Relaxed point defects in CaO (Fm-3m)

Each is one defect in a periodic cell, named by the atoms that it adds and removes. Nearby atoms may have rearranged, and its site needn't be the most stable one. Unless it was free, the lattice is the bulk crystal's, which may come from another functional.

One interstitial Cu atom (Ca27CuO27, charge +1), loosely relaxed in r2SCAN:
55
Lattice="-7.1918 0 7.1918 0 7.1918 7.1918 -7.1918 7.1918 0" pbc="T T T"
O -2.402 2.382 2.376
Ca -0.016 2.388 2.382
O -4.81 4.79 2.376
Ca -2.415 4.777 2.392
O -7.2 7.185 2.39
Ca -4.805 7.175 2.382
O -4.813 2.381 4.783
Ca -2.417 2.395 4.77
O -7.173 4.794 4.79
Ca -4.798 4.775 4.77
O -2.403 4.791 4.788
Ca -0.016 4.785 4.781
O -9.59 7.211 4.791
Ca -7.202 7.182 4.775
O -4.816 7.151 4.79
Ca -2.404 7.174 4.782
O -7.232 9.569 4.791
Ca -9.432 4.952 4.946
Ca -4.967 9.415 4.934
O -4.816 4.794 7.146
O -9.59 9.57 7.148
O -7.2 2.395 7.18
Ca -4.805 2.386 7.168
O -9.594 4.792 7.206
Ca -7.204 4.78 7.18
Ca -2.407 4.786 7.173
O -11.99 7.182 7.18
Ca -9.605 7.183 7.181
O -7.2 7.185 7.179
Ca -4.796 7.18 7.181
O -2.411 7.181 7.179
Ca -0.009 7.185 7.179
Ca -7.201 9.59 7.18
O -4.812 9.569 7.199
Ca -2.403 9.577 7.183
O -7.204 11.975 7.178
Ca -4.81 11.978 7.182
Ca -4.967 4.94 9.413
Ca -9.445 9.419 9.415
O -7.232 4.793 9.566
O -9.591 7.153 9.567
Ca -7.202 7.183 9.584
O -4.812 7.208 9.566
Ca -2.403 7.187 9.574
O -11.981 9.593 9.586
O -7.177 9.572 9.568
Ca -4.798 9.586 9.578
O -9.615 11.962 9.585
Ca -7.197 11.98 9.573
Cu -10.793 10.787 10.787
O -7.202 7.182 11.97
Ca -4.807 7.188 11.974
O -9.617 9.584 11.958
Ca -7.199 9.577 11.975
O -11.989 11.968 11.958

One interstitial Cu atom (Ca27CuO27, charge +3, atomic moments summing to 1.8 μB), loosely relaxed in r2SCAN:
55
Lattice="-7.1918 0 7.1918 0 7.1918 7.1918 -7.1918 7.1918 0" pbc="T T T"
Ca -2.393 2.391 0.025
Ca -4.797 4.798 0.025
Ca -2.402 0.031 2.4
Ca -4.787 2.404 2.413
O -2.385 2.382 2.379
Ca -0.036 2.4 2.4
Ca -7.155 4.789 2.4
O -4.806 4.804 2.379
Ca -2.405 4.782 2.413
O -7.191 7.19 2.404
Ca -4.789 7.155 2.398
Ca -4.797 0.031 4.793
Ca -7.156 2.391 4.794
O -4.799 2.389 4.81
Ca -2.404 2.403 4.781
O -7.164 4.795 4.795
Ca -4.787 4.782 4.78
O -2.393 4.796 4.81
Ca -0.036 4.799 4.794
O -9.584 7.219 4.797
Ca -7.19 7.191 4.789
O -4.796 7.158 4.796
Ca -2.391 7.154 4.795
O -7.218 9.586 4.795
Ca -9.371 5.011 5.019
Ca -5.011 9.365 5.02
O -7.189 2.402 7.196
Ca -4.793 2.395 7.159
O -9.591 4.789 7.225
Ca -7.188 4.785 7.193
O -4.793 4.793 7.159
Ca -2.396 4.794 7.159
O -11.979 7.193 7.196
Ca -9.596 7.193 7.193
O -7.193 7.188 7.192
Ca -4.791 7.189 7.192
O -2.408 7.188 7.197
Ca -0.002 7.188 7.19
O -9.588 9.588 7.16
Ca -7.193 9.59 7.192
O -4.79 9.592 7.225
O -7.193 11.974 7.197
Ca -5.011 5.012 9.378
Ca -9.372 9.366 9.38
O -7.224 4.792 9.586
O -9.588 7.152 9.585
Ca -7.192 7.19 9.595
O -4.795 7.226 9.584
O -7.159 9.588 9.586
O -11.874 9.685 9.693
O -9.7 11.884 9.692
Cu -10.789 10.786 10.808
O -9.662 9.647 11.877
O -11.915 11.923 11.878
O -7.19 7.191 11.977

One interstitial Cu atom (Ca27CuO27, charge +2, atomic moments summing to 0.9 μB), relaxed in r2SCAN:
55
Lattice="-7.1918 0 7.1918 0 7.1918 7.1918 -7.1918 7.1918 0" pbc="T T T"
O -2.401 2.379 2.368
Ca -0.031 2.385 2.384
O -4.813 4.791 2.368
Ca -2.42 4.773 2.389
O -7.202 7.183 2.395
Ca -4.808 7.162 2.384
O -4.814 2.378 4.794
Ca -2.421 2.398 4.772
O -7.167 4.793 4.792
Ca -4.795 4.771 4.772
O -2.401 4.792 4.793
Ca -0.034 4.789 4.779
O -4.811 7.144 4.79
O -9.591 7.217 4.792
Ca -7.201 7.183 4.78
Ca -2.403 7.159 4.779
O -7.24 9.573 4.79
Ca -9.395 4.989 4.972
Ca -5.013 9.372 4.97
O -7.202 2.396 7.177
Ca -4.808 2.386 7.164
O -9.598 4.785 7.199
Ca -7.199 4.779 7.181
O -4.802 4.786 7.151
Ca -2.401 4.79 7.161
O -11.988 7.184 7.176
Ca -9.605 7.185 7.181
O -7.203 7.181 7.179
Ca -4.8 7.182 7.179
O -2.416 7.183 7.179
Ca -0.01 7.182 7.18
O -9.6 9.581 7.152
Ca -7.204 9.584 7.179
O -4.805 9.581 7.198
Ca -2.404 9.578 7.192
O -7.2 11.967 7.179
Ca -4.806 11.982 7.191
Ca -5.003 4.976 9.38
Ca -9.408 9.382 9.381
O -7.238 4.791 9.567
O -9.594 7.147 9.567
Ca -7.203 7.183 9.58
O -4.811 7.213 9.565
Ca -2.404 7.202 9.579
O -7.171 9.575 9.566
Ca -4.795 9.588 9.582
Ca -7.182 11.981 9.579
O -11.954 9.622 9.688
O -9.643 11.933 9.688
Cu -10.796 10.781 10.795
O -9.637 9.616 11.855
O -11.961 11.939 11.854
O -7.2 7.184 11.964
Ca -4.805 7.203 11.969
Ca -7.18 9.579 11.969
